Relaxed point defects in Ba3LaIr2O9 (P63/mmc)

Each is one defect in a periodic cell, named by the atoms that it adds and removes. Nearby atoms may have rearranged, and its site needn't be the most stable one. Unless it was free, the lattice is the bulk crystal's, which may come from another functional.

One O vacancy (Ba18Ir12La6O53, net moment 4.3 μB), relaxed in r2SCAN:
89
Lattice="-8.9295 -5.1555 0 8.9295 -5.1555 0 0 0 15.0656" pbc="T T T"
O -1.586 -9.371 1.4
O 1.586 -9.371 1.4
O -2.979 -7.014 1.407
O 2.979 -7.014 1.407
O -4.58 -4.26 1.382
O 4.58 -4.26 1.382
O -1.37 -4.229 1.411
O 1.37 -4.229 1.411
O 0 -1.822 1.393
Ba -2.97 -1.716 1.534
Ba 2.97 -1.716 1.534
Ba 0 -6.864 1.661
Ir -5.944 -3.457 2.516
Ir 5.944 -3.457 2.516
Ir 0 -3.407 2.528
Ba 0 -10.308 3.74
O -1.566 -7.795 3.746
O 1.566 -7.795 3.746
Ba -2.994 -5.131 3.748
Ba 2.994 -5.131 3.748
O -4.493 -2.678 3.73
O 4.493 -2.678 3.73
O -5.952 -5.08 3.78
O 5.952 -5.08 3.78
O 0 -5.03 3.787
O -1.415 -2.578 3.755
O 1.415 -2.578 3.755
Ir -3.001 -8.572 4.989
Ir 3.001 -8.572 4.989
Ir 0 -3.379 5.006
Ba -5.956 -6.863 5.939
Ba 5.956 -6.863 5.939
Ba 0 -6.835 5.894
O -3.049 -6.909 5.983
O 3.049 -6.909 5.983
O -1.374 -4.172 6.137
O 1.374 -4.172 6.137
O 0 -1.741 6.111
O -1.609 -9.296 6.162
O 1.609 -9.296 6.162
O -4.559 -4.169 6.162
O 4.559 -4.169 6.162
La 0 -10.255 7.522
La -2.937 -5.19 7.513
La 2.937 -5.19 7.513
O -1.314 -6.654 8.536
O 1.314 -6.654 8.536
O -4.564 -6.148 8.904
O 4.564 -6.148 8.904
O -7.362 -6.024 8.963
O 7.362 -6.024 8.963
O -2.878 -3.389 9.01
O 2.878 -3.389 9.01
Ba -5.773 -3.51 9.081
Ba 5.773 -3.51 9.081
Ba 0 -3.327 9.21
Ir 0 -7.198 9.803
Ir -2.964 -1.721 10.07
Ir 2.964 -1.721 10.07
O -1.403 -7.69 11.134
O 1.403 -7.69 11.134
O -5.907 -5.231 11.3
O 5.907 -5.231 11.3
O -4.397 -2.551 11.292
O 4.397 -2.551 11.292
O -1.527 -2.478 11.321
O 1.527 -2.478 11.321
Ba -2.953 -5.143 11.357
O 0 -5.061 11.434
Ba 2.953 -5.143 11.357
Ba 0 -0.084 11.371
Ir 0 -6.823 12.348
Ir -5.94 -6.874 12.532
Ir 5.94 -6.874 12.532
O 0 -8.501 13.409
O -1.384 -6.126 13.535
O 1.384 -6.126 13.535
Ba -5.95 -3.449 13.463
Ba 0 -3.436 13.54
Ba 5.95 -3.449 13.463
O -4.541 -6.111 13.642
O 4.541 -6.111 13.642
O -2.969 -3.328 13.632
O 2.969 -3.328 13.632
O -7.302 -6.064 13.667
O 7.302 -6.064 13.667
La 0 -10.264 15.031
La -2.946 -5.182 15.053
La 2.946 -5.182 15.053
